Relaxed structures: Fm-3m Au(111) on C2/c GdNbO4(22-1)

14 cells of Au(111) on 2 of GdNbO4(22-1), with [2-31] along [102]; the film is strained by +0.1% and −2.5% in the plane and +1.7% along its normal. The learned potential PET-MAD placed the film on the substrate, for up to three pairs of terminations. DFT then relaxed up to 6 Å on each side of the interface, with the rest of the substrate held and the rest of the film rigid, and the same atoms of each slab alone.

The interface (Au70Gd28Nb28O112), relaxed in r2SCAN+rVV10:
238
Lattice="-0.1828 7.6376 0 -13.0988 0 0 0 0 46.08" pbc="T T F"
O -9.09 3.936 6.731
O -2.541 3.936 6.731
O -12.957 4.342 7.822
O -6.408 4.342 7.822
O -10.662 6.435 7.757
O -4.112 6.435 7.757
O -13.055 0.102 7.975
O -6.506 0.102 7.975
Nb -8.753 4.041 8.415
Nb -2.204 4.041 8.415
Nb -12.342 6.059 8.378
Nb -5.793 6.059 8.378
Gd -8.766 0.118 8.591
Gd -2.217 0.118 8.591
Gd -12.243 2.279 8.607
Gd -5.694 2.279 8.607
O -7.957 2.295 8.869
O -1.408 2.295 8.869
O -8.199 5.814 9.141
O -1.65 5.814 9.141
O -10.478 3.638 9.154
O -3.929 3.638 9.154
O -10.744 0.738 9.66
O -4.195 0.738 9.66
O -12.179 5.771 10.214
O -5.63 5.771 10.214
O -12.552 2.625 10.723
O -6.002 2.625 10.723
O -8.275 0.483 10.768
O -1.726 0.483 10.768
O -8.522 3.975 11.09
O -1.973 3.975 11.09
Nb -7.745 2.271 11.32
Nb -1.195 2.271 11.32
Gd -10.864 4.182 11.377
Gd -4.315 4.182 11.377
Nb -10.607 0.352 11.501
Nb -4.058 0.352 11.501
Gd -7.573 6.049 11.456
Gd -1.024 6.049 11.456
O -9.972 6.286 11.843
O -3.422 6.286 11.843
O -12.324 0.06 12.119
O -5.775 0.06 12.119
O -10.02 2.086 12.079
O -3.47 2.086 12.079
O -12.787 4.548 12.667
O -6.237 4.548 12.667
O -7.508 1.981 13.115
O -0.958 1.981 13.115
O -10.285 4.435 13.713
O -3.736 4.435 13.713
O -7.98 6.495 13.681
O -1.431 6.495 13.681
O -10.33 0.254 13.939
O -3.781 0.254 13.939
Nb -9.709 6.18 14.27
Nb -3.159 6.18 14.27
Gd -12.711 0.455 14.357
Gd -6.162 0.455 14.357
Gd -9.41 2.366 14.403
Gd -2.861 2.366 14.403
Nb -12.596 4.279 14.49
Nb -6.046 4.279 14.49
O -11.791 2.567 14.821
O -5.242 2.567 14.821
O -12.019 6.023 15.047
O -5.47 6.023 15.047
O -7.775 3.963 15.079
O -1.225 3.963 15.079
O -8.065 0.84 15.645
O -1.515 0.84 15.645
O -9.518 5.91 16.093
O -2.968 5.91 16.093
O -12.112 0.727 16.691
O -5.563 0.727 16.691
O -9.807 2.788 16.66
O -3.258 2.788 16.66
O -12.34 4.184 16.918
O -5.791 4.184 16.918
Nb -11.536 2.472 17.248
Nb -4.986 2.472 17.248
Gd -8.172 4.385 17.335
Gd -1.623 4.385 17.335
Gd -11.42 6.296 17.382
Gd -4.871 6.296 17.382
Nb -7.873 0.571 17.469
Nb -1.324 0.571 17.469
O -7.252 6.497 17.799
O -0.702 6.497 17.799
O -7.297 2.316 18.026
O -0.748 2.316 18.026
O -9.602 0.255 18.057
O -3.053 0.255 18.057
O -10.074 4.77 18.624
O -3.525 4.77 18.624
O -11.345 2.202 19.072
O -4.795 2.202 19.072
O -11.817 6.717 19.639
O -5.268 6.717 19.639
O -7.573 4.657 19.67
O -1.023 4.657 19.67
O -7.618 0.476 19.896
O -1.069 0.476 19.896
Nb -6.996 6.402 20.227
Nb -0.447 6.402 20.227
Gd -9.999 0.677 20.314
Gd -3.45 0.677 20.314
Gd -6.698 2.588 20.36
Gd -0.148 2.588 20.36
Nb -9.883 4.5 20.447
Nb -3.334 4.5 20.447
O -9.079 2.789 20.778
O -2.529 2.789 20.778
O -11.612 4.185 21.036
O -5.062 4.185 21.036
O -9.307 6.245 21.004
O -2.757 6.245 21.004
O -11.901 1.062 21.602
O -5.352 1.062 21.602
O -6.805 6.132 22.05
O -0.256 6.132 22.05
O -0.538 2.948 22.64
O -7.088 2.953 22.641
O -9.4 0.973 22.669
O -2.85 0.974 22.671
O -9.626 4.385 22.877
O -3.075 4.388 22.874
Nb -8.811 2.693 23.276
Nb -2.261 2.695 23.276
Gd -12.016 4.599 23.276
Gd -5.463 4.603 23.277
Gd -8.717 6.518 23.341
Gd -2.169 6.519 23.344
Nb -11.698 0.806 23.42
Nb -5.148 0.81 23.421
O -11.097 6.726 23.726
O -4.549 6.729 23.728
O -6.873 0.464 24.043
O -11.122 2.539 24.004
O -4.569 2.547 23.998
O -0.319 0.458 24.051
O -7.431 4.906 24.499
O -0.888 4.902 24.496
O -8.68 2.344 25.117
O -2.127 2.342 25.116
O -11.372 4.829 25.544
O -4.804 4.838 25.556
O -9.11 7.039 25.574
O -2.566 7.038 25.577
O -11.454 0.731 25.889
O -4.908 0.743 25.862
Nb -10.86 6.606 26.151
Nb -4.317 6.622 26.162
Gd -7.192 0.799 26.261
Gd -0.641 0.794 26.271
Gd -10.626 2.892 26.322
Gd -4.071 2.896 26.314
Nb -7.254 4.638 26.33
Nb -0.701 4.631 26.326
O -12.923 2.966 26.664
O -6.378 2.969 26.655
O -13.126 6.331 26.841
O -6.56 6.339 26.825
O -2.377 4.346 26.987
O -8.935 4.361 26.978
O -10.507 6.533 27.881
O -3.974 6.656 27.901
Au -2.617 0.973 29.53
Au -12.968 1.449 29.518
Au -10.172 2.008 29.495
Au -7.392 2.486 29.487
Au -4.586 3.003 29.548
Au -1.732 3.621 29.589
Au -8.382 7.458 29.645
Au -5.47 0.368 29.672
Au -12.068 4.14 29.664
Au -9.254 4.675 29.665
Au -6.502 5.194 29.678
Au -0.94 6.369 29.66
Au -3.695 5.647 29.828
Au -11.293 6.957 29.863
Au -9.772 0.4 32.084
Au -6.988 0.935 32.085
Au -4.183 1.453 32.054
Au -1.391 2.025 32.062
Au -11.697 2.538 32.063
Au -8.893 3.094 32.056
Au -6.111 3.626 32.059
Au -3.318 4.176 32.095
Au -0.535 4.744 32.052
Au -10.824 5.255 32.081
Au -8.059 5.833 32.052
Au -5.277 6.383 32.083
Au -2.467 6.957 32.051
Au -12.779 7.484 32.103
Au -1.02 0.396 34.461
Au -11.325 0.942 34.461
Au -8.531 1.487 34.461
Au -5.737 2.033 34.461
Au -2.943 2.578 34.461
Au -0.149 3.124 34.461
Au -10.454 3.669 34.461
Au -7.661 4.215 34.461
Au -4.867 4.76 34.461
Au -2.073 5.306 34.461
Au -12.378 5.851 34.461
Au -9.584 6.397 34.461
Au -6.79 6.942 34.461
Au -3.996 7.488 34.461
Au -5.386 0.405 36.877
Au -2.592 0.95 36.877
Au -12.897 1.496 36.877
Au -10.103 2.042 36.877
Au -7.309 2.587 36.877
Au -4.515 3.133 36.877
Au -1.721 3.678 36.877
Au -12.026 4.224 36.877
Au -9.233 4.769 36.877
Au -6.439 5.315 36.877
Au -3.645 5.86 36.877
Au -0.851 6.406 36.877
Au -11.156 6.951 36.877
Au -8.362 7.497 36.877
Au -9.751 0.408 39.354
Au -6.958 0.953 39.354
Au -4.164 1.499 39.354
Au -1.37 2.044 39.354
Au -11.675 2.59 39.354
Au -8.881 3.135 39.354
Au -6.087 3.681 39.354
Au -3.293 4.226 39.354
Au -0.5 4.772 39.354
Au -10.805 5.317 39.354
Au -8.011 5.863 39.354
Au -5.217 6.409 39.354
Au -2.423 6.954 39.354
Au -12.728 7.5 39.354

The strained slab of Fm-3m Au(111) alone (Au70), relaxed in r2SCAN+rVV10:
70
Lattice="-0.1828 7.6376 0 -13.0988 0 0 0 0 23.04" pbc="T T F"
Au -5.436 0.382 6.716
Au -2.642 0.928 6.716
Au -12.947 1.475 6.717
Au -10.153 2.02 6.716
Au -7.359 2.565 6.716
Au -4.565 3.11 6.716
Au -1.772 3.656 6.716
Au -12.077 4.202 6.716
Au -9.283 4.748 6.716
Au -6.489 5.292 6.716
Au -3.695 5.838 6.716
Au -0.901 6.384 6.716
Au -11.206 6.93 6.716
Au -8.412 7.475 6.716
Au -9.793 0.387 9.142
Au -6.999 0.933 9.141
Au -4.205 1.478 9.141
Au -1.412 2.023 9.141
Au -11.716 2.569 9.142
Au -8.923 3.115 9.141
Au -6.129 3.661 9.141
Au -3.335 4.206 9.141
Au -0.541 4.751 9.142
Au -10.846 5.297 9.142
Au -8.052 5.843 9.141
Au -5.258 6.388 9.141
Au -2.465 6.933 9.141
Au -12.77 7.479 9.142
Au -1.046 0.404 11.523
Au -11.351 0.95 11.523
Au -8.557 1.495 11.523
Au -5.763 2.041 11.523
Au -2.969 2.586 11.523
Au -0.175 3.132 11.523
Au -10.48 3.677 11.523
Au -7.687 4.223 11.523
Au -4.893 4.768 11.523
Au -2.099 5.314 11.523
Au -12.404 5.859 11.523
Au -9.61 6.405 11.523
Au -6.816 6.95 11.523
Au -4.022 7.496 11.523
Au -5.412 0.413 13.938
Au -2.618 0.958 13.938
Au -12.923 1.504 13.938
Au -10.129 2.05 13.938
Au -7.335 2.595 13.938
Au -4.541 3.141 13.938
Au -1.747 3.686 13.938
Au -12.052 4.232 13.938
Au -9.259 4.777 13.938
Au -6.465 5.323 13.938
Au -3.671 5.868 13.938
Au -0.877 6.414 13.938
Au -11.182 6.959 13.938
Au -8.388 7.505 13.938
Au -9.777 0.416 16.415
Au -6.984 0.961 16.415
Au -4.19 1.507 16.415
Au -1.396 2.052 16.415
Au -11.701 2.598 16.415
Au -8.907 3.143 16.415
Au -6.113 3.689 16.415
Au -3.319 4.234 16.415
Au -0.525 4.78 16.415
Au -10.83 5.325 16.415
Au -8.037 5.871 16.415
Au -5.243 6.417 16.415
Au -2.449 6.962 16.415
Au -12.754 7.508 16.415
